Relaxed surfaces of Zr5Sb3 (P63/mcm)

Miller indices refer to the conventional cell with roughly a = 8.5 Å, c = 5.8 Å. A slab's termination, or an adsorbate's site, needn't be the most stable one. Unless it was free, the lattice is the bulk crystal's, which may come from another functional.

A (11-20) slab (18 Sb and 30 Zr atoms, net moment 6.7 μB), relaxed in r2SCAN:
48
Lattice="5.7732 0 0 0 14.7207 0 0 0 27.8353" pbc="T T F"
Sb 4.33 2.845 8.006
Sb 4.33 11.876 8.006
Zr 4.33 0 8.662
Zr 1.443 1.796 8.749
Sb 4.33 7.36 8.699
Zr 1.443 12.925 8.749
Zr 2.906 4.885 9.696
Zr 5.753 4.885 9.696
Zr 2.906 9.836 9.696
Zr 5.753 9.836 9.696
Sb 1.443 7.36 10.427
Zr 4.33 1.947 10.896
Zr 4.33 12.773 10.896
Sb 1.443 2.915 11.354
Sb 1.443 11.806 11.354
Zr 1.443 0 11.566
Zr 4.33 7.36 11.757
Sb 4.33 4.575 12.314
Sb 4.33 10.146 12.314
Zr 1.443 5.61 12.796
Zr 1.443 9.11 12.796
Sb 4.33 0 13.054
Zr 0 2.476 13.918
Zr 2.887 2.476 13.918
Zr 0 12.245 13.918
Zr 2.887 12.245 13.918
Sb 1.443 0 14.781
Zr 4.33 5.61 15.039
Zr 4.33 9.11 15.039
Sb 1.443 4.575 15.521
Sb 1.443 10.146 15.521
Zr 1.443 7.36 16.078
Zr 4.33 0 16.269
Sb 4.33 2.915 16.481
Sb 4.33 11.806 16.481
Zr 1.443 1.947 16.939
Zr 1.443 12.773 16.939
Sb 4.33 7.36 17.408
Zr 0.02 4.885 18.139
Zr 2.867 4.885 18.139
Zr 0.02 9.836 18.139
Zr 2.867 9.836 18.139
Zr 4.33 1.796 19.086
Sb 1.443 7.36 19.136
Zr 4.33 12.925 19.086
Zr 1.443 0 19.173
Sb 1.443 2.845 19.83
Sb 1.443 11.876 19.83

A (21-31) slab (30 Sb and 50 Zr atoms, net moment 9.5 μB), relaxed in r2SCAN:
80
Lattice="10.2744 0 0 2.9727 14.0255 0 0 0 26.8479" pbc="T T F"
Sb 8.16 12.567 7.477
Zr 6.724 3.031 7.756
Sb 7.896 8.272 7.963
Zr 4.917 8.394 8.114
Sb 11.238 5.174 8.243
Zr 10.661 2.218 8.337
Sb 1.986 8.872 8.303
Sb 5.222 5.504 8.38
Zr 5.668 13.904 8.542
Zr 7.711 0.081 8.612
Zr 9.94 10.591 8.632
Zr 8.292 5.339 8.777
Zr 6.489 10.675 9.187
Zr 3.152 11.603 9.168
Sb 5.121 1.377 9.347
Zr 3.107 3.467 9.256
Zr 10.041 7.388 9.913
Sb 8.394 2.613 10.062
Zr 3.035 6.586 10.119
Zr 8.135 12.648 10.545
Zr 6.473 7.442 10.633
Sb 4.348 9.365 10.841
Sb 11.084 12.274 10.799
Zr 10.266 0.488 10.888
Zr 5.837 4.032 10.888
Zr 10.859 4.134 11.011
Sb 5.205 12.656 11.048
Sb 8.596 9.75 11.143
Zr 11.619 9.412 11.272
Zr 3.261 1.457 11.584
Zr 6.764 0.731 11.78
Sb 8.372 5.597 11.764
Sb 11.591 6.71 12.467
Zr 2.992 11.386 12.62
Zr 6.43 10.588 12.852
Zr 8.366 2.807 13.015
Sb 1.04 2.339 13.22
Zr 3.187 4.669 13.275
Zr 9.09 8.099 13.438
Zr 3.886 8.161 13.41
Sb 7.585 13.448 13.386
Sb 5.391 2.813 13.462
Zr 9.789 11.592 13.573
Sb 11.936 13.922 13.628
Zr 4.61 13.454 13.833
Zr 6.546 5.673 13.996
Zr 9.984 4.875 14.228
Sb 11.66 9.551 14.381
Zr 3.239 1.505 15.068
Sb 4.604 10.664 15.084
Zr 6.742 0.778 15.263
Zr 11.631 6.849 15.576
Sb 4.38 6.511 15.705
Sb 7.77 3.604 15.8
Zr 12.391 12.127 15.837
Zr 10.012 1.747 15.96
Sb 1.892 3.986 16.049
Sb 8.627 6.896 16.007
Zr 7.139 12.229 15.96
Zr 6.503 8.819 16.215
Zr 4.841 3.613 16.303
Zr 9.941 9.674 16.729
Sb 4.582 13.648 16.786
Zr 2.935 8.873 16.935
Sb 4.883 0.858 17.501
Zr 9.869 12.794 17.592
Zr 9.824 4.657 17.68
Zr 6.486 5.586 17.661
Zr 4.684 10.921 18.071
Zr 2.292 2.154 18.236
Zr 3.036 5.67 18.216
Zr 7.308 2.356 18.306
Zr 9.617 0.017 18.511
Sb 10.99 7.389 18.545
Sb 7.753 10.757 18.468
Sb 12.012 11.087 18.605
Zr 8.059 7.867 18.734
Sb 5.08 7.989 18.885
Zr 6.252 13.23 19.092
Sb 4.816 3.693 19.371

A (10-11) slab (18 Sb and 30 Zr atoms, net moment 6.5 μB), relaxed in r2SCAN:
48
Lattice="8.499 0 0 4.2495 9.3544 0 0 0 28.674" pbc="T T F"
Sb 6.668 0.139 8.198
Sb 5.063 4.26 8.364
Zr 4.068 7.091 8.403
Zr 7.743 5.587 8.494
Zr 2.114 4.632 8.973
Sb 6.724 8.357 8.969
Zr 4.219 1.448 9.074
Zr 7.253 2.878 9.867
Zr 9.4 7.583 10.149
Sb 1.532 2.163 10.236
Zr 4.181 9.001 10.574
Zr 6.295 6.182 10.975
Sb 3.304 6.25 11.073
Zr 4.175 3.369 11.257
Sb 5.79 0.885 11.568
Zr 3.032 0.129 11.889
Zr 9.464 4.784 11.984
Sb 6.775 3.906 12.695
Zr 8.474 1.467 12.792
Sb 5.209 8.025 13.232
Zr 10.681 7.991 13.251
Sb 2.562 2.675 13.637
Zr 4.244 5.139 13.61
Zr 7.498 6.546 14.212
Zr 5.251 1.915 14.462
Sb 10.187 5.786 15.037
Zr 8.505 3.321 15.064
Sb 7.54 0.436 15.442
Zr 2.068 0.47 15.423
Zr 4.275 6.994 15.882
Sb 5.973 4.554 15.979
Zr 3.284 3.677 16.69
Zr 9.717 8.332 16.785
Sb 6.958 7.576 17.106
Zr 8.573 5.092 17.417
Sb 9.444 2.21 17.601
Zr 6.454 2.278 17.699
Zr 4.318 8.814 18.1
Sb 11.216 6.297 18.438
Zr 3.348 0.878 18.525
Zr 5.496 5.583 18.807
Zr 8.53 7.013 19.6
Sb 6.024 0.103 19.705
Zr 2.135 3.829 19.701
Zr 5.006 2.874 20.18
Zr 8.681 1.369 20.271
Sb 7.685 4.201 20.31
Sb 6.081 8.322 20.476

A (20-21) slab (24 Sb and 40 Zr atoms, net moment 3.2 μB), relaxed in r2SCAN:
64
Lattice="8.499 0 0 4.2495 13.6929 0 0 0 27.2736" pbc="T T F"
Sb 6.039 13.26 7.565
Zr 4.299 0.859 8.15
Sb 5.326 6.038 8.169
Zr 1.31 2.707 8.476
Zr 2.364 5.878 8.462
Zr 4.474 11.002 8.513
Sb 6.961 2.259 8.757
Sb 10.229 12.26 8.752
Zr 8.931 9.506 9.249
Zr 4.289 3.52 9.487
Sb 3.216 8.531 9.638
Zr 7.535 5.114 9.825
Zr 6.197 8.478 9.875
Zr 4.253 13.483 9.971
Zr 7.523 12.032 10.068
Sb 2.706 1.253 10.607
Sb 1.735 4.476 10.782
Zr 4.27 5.959 11.043
Zr 5.493 0.704 11.083
Zr 9.576 7.428 11.348
Sb 5.152 10.976 11.318
Zr 10.625 10.986 11.37
Zr 8.509 2.207 11.516
Sb 5.93 3.641 11.985
Sb 6.829 6.928 12.234
Zr 4.247 8.424 12.572
Zr 7.502 9.911 12.636
Zr 6.279 13.356 12.885
Sb 11.785 13.431 12.852
Zr 3.278 3.082 13.037
Zr 8.517 4.639 13.144
Sb 2.616 6.125 13.57
Sb 10.132 9.391 13.704
Zr 4.232 10.877 14.129
Zr 9.47 12.434 14.236
Sb 0.964 2.085 14.422
Zr 6.469 2.16 14.389
Zr 5.247 5.605 14.638
Zr 8.501 7.092 14.702
Sb 5.919 8.589 15.04
Sb 6.819 11.875 15.289
Zr 4.239 13.309 15.758
Zr 2.124 4.53 15.904
Zr 3.172 8.089 15.925
Sb 7.596 4.541 15.956
Zr 3.006 1.12 16.19
Zr 8.478 9.557 16.231
Sb 11.014 11.04 16.491
Sb 5.793 0.571 16.667
Zr 5.225 3.484 17.206
Zr 8.496 2.033 17.303
Zr 6.552 7.038 17.399
Zr 5.214 10.402 17.449
Sb 9.533 6.985 17.636
Zr 8.459 11.996 17.786
Zr 3.817 6.01 18.025
Sb 2.52 3.256 18.522
Sb 5.788 13.258 18.517
Zr 8.274 4.515 18.761
Zr 10.385 9.638 18.811
Zr 11.438 12.809 18.797
Zr 4.2 0.965 19.123
Sb 7.423 9.478 19.104
Sb 6.71 2.256 19.709

A (10-11) slab (18 Sb and 30 Zr atoms, net moment 5.4 μB), relaxed in r2SCAN with the first 16 atoms held:
48
Lattice="8.499 0 0 4.2495 9.3544 0 0 0 28.032" pbc="T T F"
Sb 1.641 2.217 12.043
Zr 4.25 9.056 12.181
Sb 3.283 6.235 12.559
Zr 6.331 6.235 12.559
Zr 4.25 3.414 12.938
Sb 5.891 0.899 13.076
Zr 3.165 0.14 13.672
Zr 9.583 4.758 13.718
Sb 6.858 3.998 14.314
Zr 8.499 1.484 14.452
Sb 5.216 8.017 14.831
Zr 10.667 8.017 14.831
Zr 4.25 5.196 15.209
Sb 2.608 2.681 15.347
Zr 5.334 1.921 15.943
Zr 7.415 6.539 15.989
Sb 6.084 7.772 7.544
Zr 4.448 5.374 7.737
Sb 3.51 2.569 7.851
Sb 10.259 6.605 8.335
Zr 6.576 2.989 8.411
Zr 8.533 9.076 8.395
Zr 1.245 1.165 9.215
Zr 7.604 5.844 9.474
Sb 6.953 0.426 9.625
Zr 4.307 7.28 9.92
Zr 2.169 4.353 10.131
Sb 5.171 4.52 10.406
Zr 4.313 1.618 10.641
Sb 6.917 8.496 10.868
Zr 9.675 7.706 11.256
Zr 7.418 2.999 11.419
Sb 10.129 5.76 16.581
Zr 8.52 3.251 16.74
Zr 2.091 0.416 17.124
Sb 7.55 0.426 17.056
Sb 5.926 4.481 17.484
Zr 4.261 6.988 17.517
Zr 9.519 8.315 18.069
Zr 3.165 3.773 18.237
Zr 8.443 5.103 19.016
Zr 6.417 2.245 19.164
Sb 6.834 7.631 19.246
Zr 3.655 1.067 19.6
Sb 9.433 2.327 19.605
Zr 4.129 8.864 19.673
Sb 11.015 6.394 20.009
Zr 5.21 5.278 20.106

A (11-21) slab (18 Sb and 30 Zr atoms, net moment 5.3 μB), relaxed in r2SCAN:
48
Lattice="10.2744 0 0 -0.2712 10.2708 0 0 0 25.302" pbc="T T F"
Zr 9.931 6.474 7.751
Zr 0.697 3.668 7.9
Zr 2.89 5.91 7.958
Sb 8.142 4.279 8.44
Sb 4.27 8.409 8.67
Sb 8.556 8.831 8.913
Sb 1.185 1.137 9.089
Zr 8.391 1.47 9.201
Zr 6.539 6.59 9.252
Zr 1.279 8.392 9.278
Sb 5.407 1.653 9.498
Sb 1.074 5.565 10.042
Zr 3.147 3.415 10.11
Zr 6.338 9.367 10.808
Zr 3.007 10.089 10.828
Zr 9.935 3.206 10.916
Zr 6.594 4.096 11.004
Zr 3.74 6.601 10.987
Zr 8.861 6.962 11.222
Zr 9.803 10.102 11.589
Sb 7.834 1.567 12.135
Sb 1.356 7.943 12.272
Zr 4.893 1.52 12.496
Sb 1.887 1.946 12.472
Sb 4.33 4.437 12.83
Zr 1.323 4.863 12.806
Sb 4.589 8.711 13.03
Sb 8.657 4.816 13.167
Zr 6.417 6.552 13.713
Zr 7.358 9.692 14.08
Zr 9.897 2.287 14.298
Zr 2.205 10.053 14.315
Zr 6.556 3.177 14.386
Zr 2.938 6.565 14.474
Zr 9.882 7.287 14.494
Zr 3.069 2.968 15.192
Sb 5.143 0.818 15.26
Sb 0.809 4.73 15.804
Zr 4.667 8.262 16.024
Zr 9.681 10.064 16.05
Zr 8.1 4.913 16.101
Sb 5.032 5.246 16.213
Sb 7.664 7.823 16.389
Sb 1.675 8.245 16.632
Sb 8.349 2.104 16.862
Zr 3.327 0.473 17.344
Zr 5.52 2.715 17.402
Zr 6.289 10.179 17.551
